Relaxed structures from a DFT study of Al on Si's site at the Si core of the basal 90° Shockley partial in SiC (P63mc)

They can include metastable forms and reference structures, such as a clean host or a free molecule. Learned potentials proposed many of the starting structures, and made any amorphous part.

The defect in the dipole's cell (AlC448Si447, net moment 1 μB), relaxed in r2SCAN:
896
Lattice="19.5527 -20.1928 -1.5565 17.7566 20.1928 1.5522 0 0 12.3107" pbc="T T T"
Si 8.974 -2.385 -0.185
C 8.889 -5.504 -0.063
C 17.581 -17.964 -0.015
Si 19.372 -17.342 -0.01
C 19.456 -15.449 -0.011
Si 15.944 -14.79 -0.012
Si 21.245 -14.824 -0.012
C 15.972 -12.901 -0.012
C 21.283 -12.922 -0.013
Si 14.208 -12.271 -0.012
Si 19.513 -12.288 -0.012
Si 24.853 -12.31 -0.02
C 14.204 -10.399 -0.013
C 19.519 -10.397 -0.012
C 24.864 -10.4 -0.014
Si 12.429 -9.788 -0.014
Si 17.742 -9.765 -0.011
Si 23.081 -9.759 -0.012
Si 28.432 -9.758 -0.015
C 12.41 -7.915 -0.019
C 17.717 -7.873 -0.01
C 23.069 -7.852 -0.009
C 28.44 -7.83 -0.009
Si 8.882 -7.352 -0.035
Si 14.169 -7.281 -0.012
Si 19.487 -7.243 -0.009
Si 24.852 -7.205 -0.008
Si 30.233 -7.203 -0.018
C 14.128 -5.405 -0.009
C 19.431 -5.353 -0.007
C 24.814 -5.303 -0.004
C 30.26 -5.291 -0.024
Si 10.643 -4.886 -0.019
Si 5.408 -4.812 -0.022
Si 15.872 -4.748 -0.006
Si 21.197 -4.711 -0.007
Si 32.08 -4.685 -0.015
Si 26.6 -4.62 0.018
C 10.652 -3.055 -0.009
C 5.491 -2.926 -0.019
C 15.772 -2.857 0.002
C 21.081 -2.814 -0.009
C 32.181 -2.779 -0.029
C 26.489 -2.73 0.015
Si 13.987 -2.254 0.004
Si 3.791 -2.238 0.01
Si 19.264 -2.202 -0.003
Si 24.654 -2.157 0.002
Si 30.385 -2.116 -0.017
C 13.785 -0.366 0.028
C 19.06 -0.314 0
C 36.011 -0.303 -0.007
C 4.055 -0.346 0.071
Si 5.933 0.243 0.122
Si 11.991 0.229 0.071
Si 27.255 0.551 0.303
Si 9.406 0.205 1.202
C 8.072 -3.028 1.362
C 8.969 2.096 1.413
C 20.233 -17.98 1.532
C 22.12 -15.466 1.529
C 16.808 -15.43 1.526
Si 23.921 -14.851 1.521
Si 18.586 -14.807 1.526
C 13.327 -12.878 1.527
C 18.623 -12.912 1.526
C 23.953 -12.94 1.521
Si 16.858 -12.279 1.526
Si 22.178 -12.297 1.525
C 11.549 -10.408 1.525
C 16.859 -10.397 1.527
C 22.188 -10.398 1.527
C 27.539 -10.409 1.522
Si 9.772 -9.806 1.523
Si 15.084 -9.774 1.527
Si 20.407 -9.764 1.528
Si 25.76 -9.754 1.525
C 9.764 -7.942 1.511
C 15.061 -7.892 1.526
C 20.386 -7.865 1.53
C 25.76 -7.833 1.53
Si 11.528 -7.324 1.525
Si 16.822 -7.256 1.529
Si 22.163 -7.231 1.53
Si 27.547 -7.175 1.534
C 6.256 -5.456 1.515
C 11.507 -5.463 1.529
C 16.769 -5.371 1.532
C 22.11 -5.336 1.532
C 27.55 -5.255 1.545
Si 8.029 -4.876 1.457
Si 13.24 -4.786 1.53
Si 18.523 -4.728 1.533
Si 23.886 -4.687 1.534
Si 29.392 -4.634 1.531
C 2.89 -2.871 1.541
C 13.166 -2.896 1.542
C 18.409 -2.834 1.536
C 23.769 -2.79 1.536
C 29.542 -2.767 1.527
Si 6.373 -2.358 1.526
Si 11.395 -2.31 1.526
Si 16.608 -2.217 1.542
Si 21.941 -2.187 1.535
Si 33.119 -2.175 1.525
C 21.702 -0.297 1.533
C 33.36 -0.278 1.501
Si 19.897 0.326 1.541
Si 35.162 0.337 1.524
Si 29.926 0.433 1.516
Si 25.047 0.521 1.455
C 19.73 2.219 1.543
Si 5.183 2.797 1.544
Si 10.753 2.758 1.515
Si 16.155 2.822 1.547
Si 21.473 2.865 1.543
Si 31.867 2.907 1.541
C 5.25 4.697 1.535
C 10.689 4.66 1.531
C 16.069 4.712 1.543
C 21.399 4.748 1.546
C 31.926 4.79 1.541
Si 7.057 5.308 1.508
Si 12.47 5.317 1.54
Si 17.839 5.355 1.543
Si 28.43 5.462 1.547
C 7.078 7.229 1.526
C 12.444 7.227 1.541
C 17.799 7.25 1.543
C 23.121 7.28 1.547
C 28.426 7.325 1.542
Si 10.655 7.856 1.538
Si 16.013 7.871 1.543
Si 21.343 7.886 1.544
Si 26.652 7.918 1.547
C 10.658 9.773 1.541
C 16.007 9.765 1.544
C 21.33 9.764 1.542
C 26.644 9.777 1.538
Si 14.229 10.404 1.544
Si 19.558 10.396 1.543
Si 24.867 10.384 1.54
C 14.251 12.31 1.546
C 19.572 12.286 1.544
C 24.865 12.251 1.535
Si 16.039 12.931 1.546
Si 21.347 12.899 1.542
C 16.096 14.825 1.548
C 21.389 14.78 1.542
Si 17.891 15.45 1.549
Al 27.632 -2.128 1.598
C 11.156 -0.42 1.593
C 1.345 -0.317 1.55
C 16.393 -0.331 1.559
Si 3.153 0.302 1.567
Si 14.571 0.285 1.584
C 3.354 2.194 1.55
C 14.384 2.178 1.551
C 30.094 2.314 1.554
C 24.933 2.364 1.555
Si 26.683 2.99 1.605
C 26.669 4.843 1.57
Si 23.149 5.402 1.551
C 18.007 17.346 1.554
Si 16.258 17.994 1.55
C 28.14 -0.168 1.72
C 6.746 -0.522 1.758
C 8.278 -0.527 2.471
Si 8.808 -2.357 2.905
Si 8.882 -7.339 3.045
C 8.877 -5.479 3.02
Si 10.617 -4.83 3.049
C 24.405 -0.253 3.021
C 30.801 -0.242 3.006
Si 32.557 0.367 3.046
Si 7.943 2.72 2.972
C 7.955 4.642 3.026
C 17.576 -17.963 3.064
Si 19.368 -17.341 3.068
C 19.453 -15.448 3.066
Si 15.952 -14.78 3.066
Si 21.242 -14.823 3.066
C 15.977 -12.896 3.066
C 21.282 -12.922 3.064
Si 14.21 -12.274 3.068
Si 19.511 -12.288 3.066
Si 24.855 -12.312 3.058
C 14.206 -10.402 3.066
C 19.518 -10.397 3.067
C 24.866 -10.401 3.063
Si 12.432 -9.793 3.064
Si 17.741 -9.767 3.067
Si 23.082 -9.76 3.066
Si 28.432 -9.757 3.063
C 12.417 -7.925 3.059
C 17.716 -7.874 3.068
C 23.07 -7.852 3.068
C 28.44 -7.829 3.072
Si 14.172 -7.282 3.063
Si 19.486 -7.244 3.069
Si 24.853 -7.204 3.068
Si 30.233 -7.203 3.075
C 14.131 -5.406 3.064
C 19.429 -5.354 3.072
C 24.817 -5.303 3.071
C 30.262 -5.291 3.084
Si 5.409 -4.818 3.064
Si 15.872 -4.746 3.071
Si 21.194 -4.712 3.072
Si 32.085 -4.692 3.074
Si 26.603 -4.615 3.085
C 5.497 -2.94 3.072
C 10.574 -2.936 3.056
C 15.768 -2.853 3.079
C 21.075 -2.818 3.073
C 32.197 -2.796 3.085
C 26.494 -2.726 3.147
Si 3.786 -2.248 3.08
Si 13.978 -2.247 3.086
Si 19.261 -2.202 3.076
Si 24.676 -2.154 3.065
Si 30.415 -2.122 3.052
C 13.7 -0.365 3.141
C 3.973 -0.35 3.109
C 19.049 -0.316 3.074
C 36.002 -0.301 3.074
Si 5.766 0.241 3.146
Si 0.505 0.321 3.092
Si 17.248 0.311 3.087
Si 22.545 0.356 3.06
C 6.069 2.131 3.067
C 11.664 2.12 3.086
C 17.073 2.204 3.083
C 22.361 2.244 3.083
C 32.711 2.26 3.074
Si 2.489 2.83 3.092
Si 13.454 2.783 3.09
Si 18.827 2.843 3.08
Si 24.079 2.924 3.11
Si 34.488 2.873 3.075
Si 29.285 3.008 3.095
C 13.378 4.681 3.081
C 18.743 4.729 3.081
C 24.036 4.794 3.098
C 29.303 4.858 3.082
Si 9.759 5.28 3.065
Si 15.158 5.336 3.083
Si 20.502 5.373 3.083
Si 25.786 5.445 3.106
Si 31.074 5.442 3.081
C 9.759 7.208 3.075
C 15.123 7.239 3.082
C 20.464 7.261 3.082
C 25.771 7.31 3.089
Si 7.978 7.864 3.069
Si 13.333 7.862 3.082
Si 18.683 7.878 3.082
Si 23.995 7.903 3.085
Si 29.311 7.922 3.082
C 13.332 9.768 3.083
C 18.673 9.765 3.082
C 23.984 9.769 3.079
Si 11.552 10.421 3.081
Si 16.898 10.4 3.082
Si 22.211 10.39 3.081
C 11.568 12.344 3.084
C 16.919 12.298 3.084
C 22.217 12.27 3.08
Si 18.699 12.918 3.084
Si 23.99 12.869 3.073
Si 13.364 12.954 3.083
C 18.754 14.808 3.086
C 13.411 14.855 3.084
Si 20.539 15.427 3.084
Si 15.221 15.469 3.086
C 15.332 17.368 3.087
Si 18.912 17.979 3.094
Si 11.821 0.221 3.188
C 27.534 2.39 3.157
Si 27.878 0.576 3.447
Si 8.34 0.214 4.293
C 8.058 -3.006 4.496
Si 29.974 0.54 4.478
C 8.797 2.082 4.503
C 20.231 -17.978 4.606
Si 22.038 -17.359 4.61
C 22.12 -15.465 4.603
C 16.805 -15.434 4.605
Si 18.585 -14.809 4.606
Si 23.92 -14.849 4.596
C 13.323 -12.887 4.606
C 18.623 -12.913 4.606
C 23.953 -12.939 4.597
Si 16.857 -12.28 4.606
Si 22.178 -12.296 4.602
C 11.549 -10.408 4.603
C 16.859 -10.397 4.606
C 22.189 -10.397 4.605
C 27.538 -10.41 4.599
Si 9.773 -9.807 4.598
Si 15.084 -9.773 4.605
Si 20.408 -9.762 4.606
Si 25.76 -9.754 4.603
C 9.765 -7.944 4.583
C 15.06 -7.89 4.604
C 20.388 -7.862 4.608
C 25.758 -7.833 4.608
Si 11.527 -7.321 4.589
Si 16.822 -7.256 4.607
Si 22.166 -7.227 4.607
Si 27.543 -7.178 4.613
C 6.257 -5.462 4.597
C 11.506 -5.457 4.582
C 16.768 -5.371 4.61
C 22.116 -5.33 4.611
C 27.532 -5.251 4.627
Si 8.02 -4.867 4.556
Si 13.246 -4.797 4.604
Si 18.522 -4.727 4.611
Si 23.894 -4.675 4.609
Si 29.334 -4.606 4.605
C 2.892 -2.865 4.621
C 13.181 -2.917 4.614
C 18.408 -2.834 4.615
C 23.78 -2.772 4.613
C 29.333 -2.633 4.597
Si 11.414 -2.363 4.626
Si 6.377 -2.299 4.608
Si 16.609 -2.217 4.618
Si 21.94 -2.181 4.611
Si 33.132 -2.175 4.608
C 1.36 -0.317 4.64
C 16.407 -0.331 4.625
C 21.69 -0.297 4.588
C 33.356 -0.279 4.602
Si 14.596 0.287 4.641
Si 19.89 0.326 4.606
Si 35.158 0.338 4.614
Si 25.119 0.384 4.612
C 3.369 2.188 4.634
C 14.4 2.181 4.624
C 19.723 2.219 4.618
C 24.962 2.283 4.637
C 30.145 2.392 4.621
Si 10.684 2.685 4.599
Si 5.203 2.782 4.627
Si 16.163 2.825 4.622
Si 21.464 2.864 4.62
Si 31.895 2.939 4.617
C 10.656 4.62 4.61
C 5.257 4.687 4.615
C 16.074 4.714 4.62
C 21.396 4.749 4.621
C 26.663 4.838 4.65
C 31.942 4.811 4.618
Si 7.064 5.295 4.588
Si 12.453 5.297 4.617
Si 17.841 5.356 4.621
Si 23.143 5.414 4.627
Si 28.428 5.452 4.631
C 7.08 7.222 4.604
C 12.436 7.216 4.618
C 17.801 7.251 4.621
C 23.117 7.288 4.623
C 28.427 7.319 4.623
Si 10.652 7.856 4.614
Si 16.014 7.871 4.62
Si 21.34 7.889 4.621
Si 26.652 7.916 4.625
C 10.657 9.773 4.618
C 16.007 9.766 4.621
C 21.328 9.766 4.62
C 26.643 9.775 4.615
Si 14.229 10.406 4.62
Si 19.557 10.396 4.621
Si 24.868 10.385 4.617
C 14.251 12.313 4.622
C 19.571 12.286 4.622
C 24.866 12.255 4.611
Si 16.039 12.932 4.623
Si 21.346 12.898 4.62
C 16.096 14.826 4.624
C 21.389 14.779 4.621
Si 17.891 15.451 4.626
C 18.006 17.35 4.632
Si 16.255 17.995 4.629
Si 27.355 -2.081 4.663
C 6.594 -0.403 4.688
Si 3.18 0.298 4.666
Si 26.671 2.98 4.679
C 11.025 -0.534 4.837
C 26.893 -0.231 4.792
C 9.483 -0.554 5.513
Si 8.974 -2.385 5.97
C 17.58 -17.965 6.14
Si 19.372 -17.342 6.145
C 19.456 -15.449 6.144
Si 15.941 -14.794 6.143
Si 21.244 -14.824 6.144
C 15.97 -12.904 6.143
C 21.283 -12.922 6.142
Si 14.207 -12.273 6.143
Si 19.512 -12.288 6.143
Si 24.853 -12.31 6.135
C 14.204 -10.4 6.142
C 19.519 -10.397 6.144
C 24.864 -10.4 6.141
Si 12.429 -9.788 6.141
Si 17.742 -9.765 6.144
Si 23.083 -9.757 6.143
Si 28.433 -9.761 6.139
C 12.41 -7.915 6.136
C 17.717 -7.873 6.145
C 23.073 -7.846 6.146
C 28.441 -7.834 6.146
Si 8.882 -7.352 6.12
Si 14.169 -7.281 6.143
Si 19.487 -7.242 6.147
Si 24.857 -7.199 6.146
Si 30.233 -7.205 6.137
C 8.889 -5.504 6.092
C 14.127 -5.405 6.147
C 19.43 -5.352 6.149
C 30.259 -5.289 6.133
Si 10.643 -4.886 6.136
Si 5.408 -4.812 6.134
Si 15.872 -4.748 6.15
Si 21.195 -4.709 6.149
Si 32.08 -4.69 6.142
C 10.652 -3.055 6.147
C 5.491 -2.926 6.136
C 32.163 -2.783 6.137
Si 30.37 -2.113 6.119
C 24.233 -0.264 6.11
C 36.01 -0.303 6.148
C 30.644 -0.218 6.078
Si 22.489 0.348 6.135
Si 32.498 0.371 6.123
C 11.691 2.122 6.142
Si 7.954 2.723 6.09
C 7.959 4.645 6.125
Si 9.76 5.284 6.144
Si 7.978 7.864 6.146
C 24.825 -5.287 6.153
Si 26.617 -4.618 6.184
C 15.771 -2.856 6.157
C 21.074 -2.813 6.151
Si 13.987 -2.253 6.159
Si 3.791 -2.238 6.165
Si 19.26 -2.2 6.154
Si 24.637 -2.125 6.17
C 13.786 -0.366 6.184
C 4.056 -0.346 6.226
C 19.055 -0.313 6.157
Si 11.992 0.23 6.227
Si 0.499 0.323 6.166
Si 17.241 0.311 6.168
C 6.1 2.14 6.183
C 17.07 2.203 6.164
C 22.348 2.244 6.154
C 32.701 2.258 6.154
C 27.518 2.355 6.226
Si 13.467 2.795 6.154
Si 18.826 2.84 6.161
Si 24.067 2.933 6.157
Si 29.272 2.949 6.175
Si 34.483 2.869 6.157
C 13.383 4.688 6.156
C 18.743 4.728 6.16
C 24.03 4.802 6.159
C 29.295 4.822 6.167
Si 15.161 5.339 6.157
Si 20.502 5.372 6.161
Si 25.783 5.446 6.18
Si 31.066 5.428 6.159
C 9.759 7.211 6.152
C 15.125 7.24 6.158
C 20.465 7.261 6.161
C 25.77 7.312 6.167
Si 13.334 7.86 6.156
Si 18.684 7.878 6.16
Si 23.994 7.904 6.162
Si 29.311 7.923 6.159
C 13.334 9.765 6.158
C 18.672 9.764 6.16
C 23.983 9.77 6.157
Si 11.555 10.416 6.158
Si 16.898 10.4 6.16
Si 22.211 10.39 6.158
C 11.574 12.331 6.162
C 16.919 12.298 6.161
C 22.217 12.269 6.157
Si 13.368 12.95 6.163
Si 18.699 12.919 6.161
Si 23.99 12.866 6.152
C 13.418 14.849 6.166
C 18.754 14.809 6.163
Si 20.539 15.43 6.163
Si 15.224 15.467 6.166
C 15.34 17.366 6.171
Si 18.914 17.98 6.174
C 26.561 -2.681 6.255
Si 5.933 0.243 6.277
Si 27.173 0.537 6.521
Si 9.406 0.205 7.357
C 8.072 -3.028 7.518
Si 8.029 -4.876 7.612
Si 25.08 0.532 7.562
C 8.969 2.096 7.568
C 20.233 -17.98 7.687
C 22.121 -15.467 7.684
C 16.808 -15.431 7.681
Si 23.921 -14.851 7.677
Si 18.586 -14.808 7.682
C 13.326 -12.88 7.682
C 18.623 -12.912 7.682
C 23.953 -12.94 7.676
Si 16.857 -12.28 7.681
Si 22.179 -12.296 7.68
C 11.549 -10.408 7.681
C 16.859 -10.397 7.682
C 22.19 -10.396 7.682
C 27.539 -10.41 7.677
Si 9.772 -9.806 7.678
Si 15.084 -9.775 7.681
Si 20.408 -9.763 7.683
Si 25.76 -9.755 7.68
C 9.764 -7.942 7.666
C 15.061 -7.892 7.681
C 20.388 -7.863 7.685
C 25.76 -7.833 7.685
Si 11.528 -7.324 7.681
Si 16.822 -7.256 7.684
Si 22.165 -7.227 7.685
Si 27.548 -7.189 7.689
C 6.256 -5.456 7.67
C 11.507 -5.463 7.684
C 16.768 -5.371 7.688
C 22.114 -5.332 7.688
C 27.555 -5.27 7.7
Si 13.24 -4.786 7.685
Si 18.522 -4.727 7.688
Si 23.889 -4.679 7.69
Si 29.383 -4.658 7.686
C 2.891 -2.871 7.696
C 13.166 -2.895 7.697
C 18.406 -2.833 7.693
C 23.768 -2.784 7.693
C 29.453 -2.759 7.686
Si 6.373 -2.358 7.681
Si 11.395 -2.31 7.682
Si 16.607 -2.217 7.699
Si 21.933 -2.18 7.691
Si 33.115 -2.176 7.681
C 11.156 -0.42 7.748
C 1.345 -0.317 7.705
C 16.394 -0.331 7.717
C 21.692 -0.295 7.691
C 33.359 -0.28 7.655
Si 3.153 0.302 7.722
Si 14.571 0.285 7.74
Si 19.895 0.327 7.699
Si 35.162 0.336 7.679
Si 29.93 0.394 7.676
C 3.354 2.194 7.706
C 14.384 2.178 7.706
C 19.727 2.219 7.699
C 30.087 2.289 7.711
C 24.915 2.384 7.707
Si 5.183 2.797 7.699
Si 10.754 2.758 7.671
Si 16.156 2.822 7.702
Si 21.47 2.864 7.697
Si 31.861 2.896 7.697
C 5.25 4.697 7.69
C 10.689 4.66 7.686
C 16.07 4.712 7.699
C 21.398 4.748 7.701
C 26.667 4.848 7.727
C 31.922 4.782 7.697
Si 7.057 5.308 7.663
Si 12.47 5.316 7.695
Si 17.84 5.355 7.699
Si 23.147 5.404 7.706
Si 28.428 5.461 7.701
C 7.078 7.229 7.682
C 12.445 7.227 7.696
C 17.8 7.25 7.699
C 23.119 7.282 7.702
C 28.426 7.325 7.697
Si 10.655 7.855 7.693
Si 16.013 7.87 7.698
Si 21.342 7.887 7.7
Si 26.652 7.919 7.702
C 10.658 9.772 7.697
C 16.008 9.764 7.699
C 21.329 9.764 7.698
C 26.644 9.778 7.693
Si 14.229 10.403 7.699
Si 19.558 10.396 7.698
Si 24.867 10.384 7.695
C 14.252 12.309 7.701
C 19.572 12.286 7.699
C 24.865 12.251 7.69
Si 16.04 12.93 7.701
Si 21.347 12.899 7.697
C 16.097 14.824 7.704
C 21.39 14.78 7.698
Si 17.892 15.45 7.704
C 18.007 17.346 7.711
Si 16.258 17.994 7.707
Si 27.656 -2.099 7.757
Si 26.665 2.993 7.753
C 6.746 -0.523 7.913
C 28.16 -0.24 7.885
C 8.278 -0.527 8.627
Si 8.808 -2.357 9.061
Si 7.943 2.72 9.127
C 17.577 -17.963 9.22
Si 19.369 -17.341 9.223
C 19.454 -15.448 9.221
Si 15.952 -14.779 9.221
Si 21.242 -14.823 9.221
C 15.977 -12.895 9.222
C 21.282 -12.921 9.219
Si 14.21 -12.274 9.222
Si 19.511 -12.288 9.221
Si 24.855 -12.312 9.213
C 14.206 -10.402 9.221
C 19.519 -10.396 9.222
C 24.866 -10.401 9.219
Si 12.432 -9.793 9.219
Si 17.741 -9.766 9.222
Si 23.084 -9.758 9.221
Si 28.432 -9.76 9.219
C 12.416 -7.925 9.214
C 17.717 -7.874 9.223
C 23.074 -7.847 9.224
C 28.441 -7.834 9.228
Si 8.882 -7.339 9.2
Si 14.171 -7.282 9.218
Si 19.486 -7.243 9.224
Si 24.857 -7.201 9.225
Si 30.234 -7.206 9.23
C 8.877 -5.479 9.175
C 14.13 -5.406 9.22
C 19.43 -5.353 9.227
C 24.827 -5.291 9.225
C 30.262 -5.29 9.238
Si 5.409 -4.818 9.22
Si 10.617 -4.83 9.205
Si 15.871 -4.746 9.227
Si 21.194 -4.711 9.227
Si 32.086 -4.697 9.229
Si 26.621 -4.624 9.229
C 5.497 -2.94 9.228
C 10.574 -2.936 9.212
C 15.768 -2.853 9.235
C 21.071 -2.817 9.228
C 32.182 -2.801 9.232
C 26.569 -2.689 9.219
Si 3.786 -2.248 9.235
Si 13.978 -2.247 9.242
Si 19.26 -2.202 9.232
Si 24.679 -2.129 9.2
Si 30.407 -2.118 9.228
C 19.053 -0.316 9.235
C 36.002 -0.301 9.229
C 24.411 -0.24 9.158
C 30.817 -0.249 9.17
Si 0.505 0.321 9.248
Si 17.25 0.311 9.245
Si 22.559 0.357 9.206
Si 32.565 0.362 9.207
C 6.069 2.131 9.222
C 11.664 2.121 9.242
C 17.074 2.204 9.24
C 22.358 2.245 9.238
C 32.712 2.257 9.23
Si 2.489 2.83 9.247
Si 13.454 2.783 9.246
Si 18.828 2.842 9.237
Si 34.488 2.872 9.23
Si 29.282 3.002 9.243
C 7.955 4.642 9.181
C 13.379 4.681 9.236
C 18.744 4.729 9.238
C 29.302 4.854 9.235
Si 9.759 5.28 9.22
Si 15.158 5.336 9.238
Si 20.502 5.373 9.239
Si 31.073 5.439 9.235
C 9.759 7.208 9.23
C 15.123 7.239 9.237
C 20.465 7.261 9.239
C 25.77 7.313 9.244
Si 7.978 7.863 9.224
Si 13.333 7.861 9.237
Si 18.684 7.878 9.237
Si 23.994 7.904 9.241
Si 29.312 7.922 9.236
C 13.332 9.767 9.238
C 18.673 9.764 9.237
C 23.983 9.77 9.235
Si 11.553 10.42 9.236
Si 16.898 10.399 9.238
Si 22.211 10.391 9.236
C 11.569 12.343 9.239
C 16.919 12.297 9.239
C 22.217 12.27 9.235
Si 18.699 12.918 9.239
Si 23.99 12.869 9.228
Si 13.366 12.951 9.239
C 18.754 14.807 9.241
C 13.412 14.852 9.239
Si 20.539 15.427 9.239
Si 15.221 15.467 9.241
C 15.329 17.366 9.243
Si 18.913 17.979 9.249
C 13.7 -0.365 9.296
C 3.973 -0.35 9.265
Si 5.766 0.241 9.301
Si 11.821 0.221 9.343
C 27.531 2.378 9.298
Si 24.072 2.931 9.254
C 24.033 4.801 9.255
Si 25.783 5.449 9.258
Si 27.879 0.564 9.584
Si 8.34 0.214 10.449
Si 29.981 0.543 10.632
C 9.765 -7.944 10.739
Si 11.527 -7.321 10.744
C 11.506 -5.457 10.737
Si 8.02 -4.867 10.711
C 8.058 -3.007 10.651
C 23.788 -2.769 10.749
C 21.714 -0.296 10.746
Si 25.128 0.389 10.745
C 8.797 2.082 10.658
Si 7.064 5.295 10.743
C 20.232 -17.978 10.761
Si 22.039 -17.359 10.765
C 22.12 -15.465 10.758
C 16.806 -15.432 10.76
Si 18.586 -14.809 10.761
Si 23.92 -14.849 10.752
C 13.324 -12.885 10.761
C 18.623 -12.913 10.76
C 23.953 -12.939 10.752
Si 16.858 -12.279 10.761
Si 22.178 -12.296 10.757
C 11.549 -10.408 10.758
C 16.859 -10.396 10.761
C 22.189 -10.397 10.759
C 27.538 -10.41 10.755
Si 9.773 -9.807 10.753
Si 15.084 -9.773 10.76
Si 20.408 -9.762 10.761
Si 25.76 -9.755 10.758
C 15.06 -7.89 10.759
C 20.389 -7.862 10.762
C 25.758 -7.834 10.763
Si 16.822 -7.256 10.762
Si 22.166 -7.227 10.763
Si 27.543 -7.18 10.767
C 6.257 -5.462 10.752
C 16.768 -5.371 10.765
C 22.118 -5.33 10.764
C 27.532 -5.253 10.775
Si 13.246 -4.797 10.759
Si 18.522 -4.728 10.766
Si 23.896 -4.675 10.763
Si 29.336 -4.608 10.766
C 2.892 -2.865 10.776
C 13.18 -2.917 10.769
C 18.408 -2.834 10.77
C 29.334 -2.633 10.764
Si 11.414 -2.363 10.782
Si 6.377 -2.299 10.764
Si 16.609 -2.218 10.774
Si 21.947 -2.183 10.758
Si 33.135 -2.175 10.76
Si 27.359 -2.092 10.826
C 6.594 -0.403 10.843
C 1.36 -0.317 10.795
C 16.407 -0.331 10.781
C 33.362 -0.28 10.76
Si 3.18 0.298 10.822
Si 14.596 0.287 10.797
Si 19.9 0.327 10.765
Si 35.161 0.338 10.771
C 3.369 2.188 10.789
C 14.4 2.18 10.779
C 19.726 2.219 10.776
C 24.964 2.285 10.783
C 30.144 2.395 10.773
Si 10.684 2.685 10.754
Si 5.203 2.782 10.783
Si 16.163 2.825 10.778
Si 21.468 2.864 10.774
Si 31.897 2.94 10.77
Si 26.672 2.984 10.816
C 10.656 4.62 10.766
C 5.257 4.687 10.77
C 16.074 4.714 10.776
C 21.397 4.748 10.778
C 26.665 4.839 10.799
C 31.943 4.812 10.772
Si 12.453 5.296 10.772
Si 17.842 5.356 10.776
Si 23.144 5.414 10.783
Si 28.429 5.454 10.782
C 7.08 7.222 10.759
C 12.436 7.216 10.773
C 17.801 7.251 10.776
C 23.117 7.288 10.78
C 28.427 7.32 10.776
Si 10.653 7.855 10.77
Si 16.014 7.871 10.776
Si 21.34 7.889 10.778
Si 26.652 7.917 10.78
C 10.658 9.772 10.773
C 16.008 9.765 10.776
C 21.328 9.766 10.775
C 26.643 9.776 10.771
Si 14.229 10.405 10.776
Si 19.557 10.396 10.776
Si 24.868 10.385 10.772
C 14.252 12.312 10.777
C 19.571 12.286 10.777
C 24.866 12.255 10.767
Si 16.04 12.931 10.778
Si 21.346 12.898 10.775
C 16.096 14.825 10.779
C 21.389 14.778 10.776
Si 17.892 15.451 10.781
C 18.007 17.349 10.786
Si 16.256 17.994 10.783
C 26.892 -0.237 10.93
C 11.025 -0.534 10.992
C 9.483 -0.554 11.668
C 30.641 -0.21 12.238
Si 7.954 2.723 12.246
C 24.287 -0.269 12.273
Si 0.5 0.323 12.322
Si 17.243 0.31 12.323
Si 22.507 0.354 12.298
Si 32.5 0.375 12.28
C 6.1 2.14 12.339
C 11.69 2.122 12.297
C 17.071 2.203 12.319
C 22.357 2.245 12.313
C 32.702 2.261 12.308
Si 13.466 2.795 12.309
Si 18.828 2.84 12.316
Si 24.078 2.928 12.306
Si 34.485 2.87 12.312
Si 29.282 2.963 12.324
C 7.959 4.645 12.281
C 13.383 4.688 12.311
C 18.743 4.728 12.316
C 24.035 4.796 12.317
C 29.296 4.83 12.32
Si 9.76 5.284 12.3
Si 15.161 5.339 12.313
Si 20.502 5.372 12.317
Si 25.787 5.444 12.333
Si 31.068 5.432 12.313
C 9.759 7.211 12.307
C 15.125 7.24 12.314
C 20.465 7.26 12.316
C 25.771 7.309 12.322
Si 7.978 7.864 12.302
Si 13.334 7.86 12.311
Si 18.683 7.878 12.316
Si 23.995 7.903 12.318
Si 29.311 7.923 12.314
C 13.334 9.765 12.313
C 18.673 9.764 12.315
C 23.984 9.769 12.312
Si 11.555 10.415 12.314
Si 16.898 10.399 12.316
Si 22.211 10.39 12.314
C 11.574 12.331 12.317
C 16.919 12.298 12.317
C 22.217 12.269 12.313
Si 13.368 12.949 12.318
Si 18.699 12.919 12.316
Si 23.99 12.866 12.308
C 13.418 14.848 12.321
C 18.754 14.809 12.319
Si 20.539 15.43 12.318
Si 15.225 15.467 12.319
C 15.341 17.365 12.32
Si 18.914 17.98 12.329
C 27.52 2.365 12.364
